Relaxed crystal structures

MnSe2O5 (Fdd2), relaxed in r2SCAN+U:
{"group": "Fdd2", "cell": {"a": 8.039, "b": 12.131, "c": 10.44}, "sites": [["Mn", "8a", 0, 0, 0], ["Se", "16b", 0.194, -0.0512, 0.2845], ["O", "16b", 0.1896, -0.0017, 0.1364], ["O", "16b", 0.3222, 0.0386, 0.3557], ["O", "8a", 0, 0, 0.3547]]}

Ca3MnO4 (C2/m), relaxed in r2SCAN+U:
{"group": "C2/m", "cell": {"a": 11.538, "b": 6.663, "c": 5.766, "beta": 109.36}, "sites": [["Mn", "4i", 0.1232, 0, 0.7398], ["Ca", "8j", 0.1247, 0.2469, 0.2482], ["Ca", "4i", 0.373, 0, 0.2466], ["O", "2a", 0, 0, 0], ["O", "2b", 0, 0.5, 0], ["O", "4e", 0.25, 0.25, 0], ["O", "4i", 0.2476, 0, 0.5085], ["O", "4h", 0, 0.2382, 0.5]]}

Ca3MgO4 (C2/m), no spin, relaxed in r2SCAN+U:
{"group": "C2/m", "cell": {"a": 11.448, "b": 6.631, "c": 5.72, "beta": 109.46}, "sites": [["Mg", "4i", 0.1205, 0, 0.7312], ["Ca", "8j", 0.125, 0.2466, 0.2471], ["Ca", "4i", 0.3725, 0, 0.2477], ["O", "2a", 0, 0, 0], ["O", "2b", 0, 0.5, 0], ["O", "4e", 0.25, 0.25, 0], ["O", "4i", 0.2444, 0, 0.5155], ["O", "4h", 0, 0.2291, 0.5]]}

Cs3Mn2O5 (I213), relaxed in r2SCAN+U:
{"group": "I2_13", "cell": {"a": 9.643}, "sites": [["Mn", "8a", 0.1113, 0.1113, 0.1113], ["Cs", "12b", 0.8124, 0, 0.25], ["O", "12b", 0.1882, 0, 0.25], ["O", "8a", 1.0068, 1.0068, 1.0068]]}
